Relaxed crystal structures

MgBeTe2 (I-42d), relaxed in HSEsol:
{"group": "I-42d", "cell": {"a": 6.099, "c": 11.594}, "sites": [["Mg", "4a", 0, 0, 0], ["Be", "4b", 0, 0, 0.5], ["Te", "8d", 0.296, 0.25, 0.125]]}

Mg8CdBe7Te16 (I-4), relaxed in HSEsol:
{"group": "I-4", "cell": {"a": 8.678, "c": 23.529}, "sites": [["Mg", "4e", 0, 0, 0.2439], ["Mg", "4f", 0, 0.5, 0.001], ["Mg", "8g", 0.2432, 0.2465, 0.3722], ["Cd", "2a", 0, 0, 0], ["Be", "2b", 0, 0, 0.5], ["Be", "2c", 0, 0.5, 0.25], ["Be", "2d", 0, 0.5, 0.75], ["Be", "8g", 0.2417, 0.2434, 0.628], ["Te", "8g", 0.021, 0.2659, 0.6918], ["Te", "8g", 0.023, 0.7484, 0.9287], ["Te", "8g", 0.0233, 0.7741, 0.4376], ["Te", "8g", 0.0247, 0.2773, 0.1863]]}

Mg8Be7GeTe16 (I-4), relaxed in HSEsol:
{"group": "I-4", "cell": {"a": 8.677, "c": 23.67}, "sites": [["Mg", "4e", 0, 0, 0.2492], ["Mg", "4f", 0, 0.5, 0.5077], ["Mg", "8g", 0.2416, 0.2542, 0.1216], ["Be", "2a", 0, 0, 0], ["Be", "2b", 0, 0, 0.5], ["Be", "2c", 0, 0.5, 0.25], ["Be", "8g", 0.2397, 0.2587, 0.3789], ["Ge", "2d", 0, 0.5, 0.75], ["Te", "8g", 0.0202, 0.2359, 0.4429], ["Te", "8g", 0.0232, 0.7258, 0.1876], ["Te", "8g", 0.0234, 0.756, 0.6766], ["Te", "8g", 0.0252, 0.2214, 0.9361]]}

GeTe (F-43m), relaxed in HSEsol:
{"group": "F-43m", "cell": {"a": 6.645}, "sites": [["Ge", "4a", 0, 0, 0], ["Te", "4c", 0.25, 0.25, 0.25]]}

SnTe (F-43m), relaxed in HSEsol:
{"group": "F-43m", "cell": {"a": 7.094}, "sites": [["Sn", "4a", 0, 0, 0], ["Te", "4c", 0.25, 0.25, 0.25]]}

PbTe (F-43m), relaxed in HSEsol:
{"group": "F-43m", "cell": {"a": 7.202}, "sites": [["Pb", "4a", 0, 0, 0], ["Te", "4c", 0.25, 0.25, 0.25]]}

CaMg8Be7Te16 (I-4), relaxed in HSEsol:
{"group": "I-4", "cell": {"a": 8.694, "c": 23.84}, "sites": [["Ca", "2a", 0, 0, 0], ["Mg", "4e", 0, 0, 0.2402], ["Mg", "4f", 0, 0.5, 0.0006], ["Mg", "8g", 0.2391, 0.2433, 0.6297], ["Be", "2b", 0, 0, 0.5], ["Be", "2c", 0, 0.5, 0.25], ["Be", "2d", 0, 0.5, 0.75], ["Be", "8g", 0.2375, 0.2396, 0.3701], ["Te", "8g", 0.0206, 0.2611, 0.3055], ["Te", "8g", 0.0229, 0.7378, 0.0767], ["Te", "8g", 0.0233, 0.7738, 0.5622], ["Te", "8g", 0.0251, 0.2801, 0.8142]]}

Mg8Be7SnTe16 (I-4), relaxed in HSEsol:
{"group": "I-4", "cell": {"a": 8.696, "c": 23.857}, "sites": [["Mg", "4e", 0, 0, 0.2499], ["Mg", "4f", 0, 0.5, 0.5107], ["Mg", "8g", 0.2375, 0.2564, 0.12], ["Be", "2a", 0, 0, 0], ["Be", "2b", 0, 0, 0.5], ["Be", "2c", 0, 0.5, 0.25], ["Be", "8g", 0.2367, 0.2611, 0.3802], ["Sn", "2d", 0, 0.5, 0.75], ["Te", "8g", 0.0201, 0.2396, 0.445], ["Te", "8g", 0.0223, 0.7671, 0.6719], ["Te", "8g", 0.0238, 0.7259, 0.1879], ["Te", "8g", 0.0257, 0.2192, 0.9356]]}

PbMg8Be7Te16 (I-4), relaxed in HSEsol:
{"group": "I-4", "cell": {"a": 8.706, "c": 23.864}, "sites": [["Pb", "2a", 0, 0, 0], ["Mg", "4e", 0, 0, 0.2389], ["Mg", "4f", 0, 0.5, 0], ["Mg", "8g", 0.2369, 0.2431, 0.3697], ["Be", "2b", 0, 0, 0.5], ["Be", "2c", 0, 0.5, 0.25], ["Be", "2d", 0, 0.5, 0.75], ["Be", "8g", 0.2365, 0.2387, 0.6303], ["Te", "8g", 0.0202, 0.2597, 0.6953], ["Te", "8g", 0.0219, 0.7305, 0.9211], ["Te", "8g", 0.0239, 0.774, 0.4379], ["Te", "8g", 0.0256, 0.281, 0.1855]]}

Mg8ZnBe7Te16 (I-4), relaxed in HSEsol:
{"group": "I-4", "cell": {"a": 8.656, "c": 23.357}, "sites": [["Mg", "4e", 0, 0, 0.2466], ["Mg", "4f", 0, 0.5, 0.0007], ["Mg", "8g", 0.2459, 0.2481, 0.3734], ["Zn", "2a", 0, 0, 0], ["Be", "2b", 0, 0, 0.5], ["Be", "2c", 0, 0.5, 0.25], ["Be", "2d", 0, 0.5, 0.75], ["Be", "8g", 0.2452, 0.2466, 0.6267], ["Te", "8g", 0.0217, 0.2692, 0.6899], ["Te", "8g", 0.0228, 0.7595, 0.9327], ["Te", "8g", 0.0234, 0.7737, 0.4375], ["Te", "8g", 0.0241, 0.2753, 0.1869]]}

Mg8HgBe7Te16 (I-4), relaxed in HSEsol:
{"group": "I-4", "cell": {"a": 8.679, "c": 23.523}, "sites": [["Mg", "4e", 0, 0, 0.2439], ["Mg", "4f", 0, 0.5, 0.0011], ["Mg", "8g", 0.2429, 0.247, 0.3722], ["Hg", "2a", 0, 0, 0], ["Be", "2b", 0, 0, 0.5], ["Be", "2c", 0, 0.5, 0.25], ["Be", "2d", 0, 0.5, 0.75], ["Be", "8g", 0.2418, 0.2434, 0.628], ["Te", "8g", 0.0207, 0.266, 0.6917], ["Te", "8g", 0.0228, 0.7477, 0.9285], ["Te", "8g", 0.0233, 0.7741, 0.4376], ["Te", "8g", 0.0249, 0.2772, 0.1864]]}

Mg8Be7SnTe16 (P1), no spin, relaxed in HSEsol:
{"group": "P1", "cell": {"a": 8.693, "b": 8.6, "c": 13.556, "alpha": 69.45, "beta": 71.51, "gamma": 90.56}, "sites": [["Mg", "1a", 0.7501, 0.7501, 0.4998], ["Mg", "1a", 0.2412, 0.2316, 0.4976], ["Mg", "1a", 0.4845, 0.9878, 0.0218], ["Mg", "1a", -0.0088, 0.4948, 0.9876], ["Mg", "1a", 0.1123, 0.113, 0.2538], ["Mg", "1a", 0.6462, 0.6125, 0.2359], ["Mg", "1a", 0.3606, 0.8923, 0.7649], ["Mg", "1a", 0.8574, 0.3784, 0.7558], ["Be", "1a", -0.007, 0.0023, 0.0006], ["Be", "1a", 0.4859, 0.4936, 0.0028], ["Be", "1a", 0.74, 0.2514, 0.5027], ["Be", "1a", 0.8439, 0.8934, 0.7661], ["Be", "1a", 0.3769, 0.373, 0.7575], ["Be", "1a", 0.6205, 0.1159, 0.2528], ["Be", "1a", 0.1174, 0.6105, 0.2356], ["Sn", "1a", 0.2262, 0.6618, 0.5261], ["Te", "1a", 0.5626, 0.7957, 0.8925], ["Te", "1a", 0.5286, 0.3214, 0.8868], ["Te", "1a", 0.6631, 0.4041, 0.1179], ["Te", "1a", 0.1923, 0.4491, 0.1143], ["Te", "1a", 0.328, 0.0197, 0.3758], ["Te", "1a", 0.3139, 0.5457, 0.3287], ["Te", "1a", 0.4371, 0.6727, 0.6533], ["Te", "1a", 0.9052, 0.7244, 0.6531], ["Te", "1a", 0.835, 0.5418, 0.3749], ["Te", "1a", 0.7808, 0.0886, 0.3782], ["Te", "1a", 0.9048, 0.1799, 0.6264], ["Te", "1a", 0.4508, 0.2262, 0.6218], ["Te", "1a", 0.0834, 0.2919, 0.8664], ["Te", "1a", 0.0235, 0.8405, 0.8795], ["Te", "1a", 0.1503, 0.9108, 0.1275], ["Te", "1a", 0.71, 0.9566, 0.1301]]}
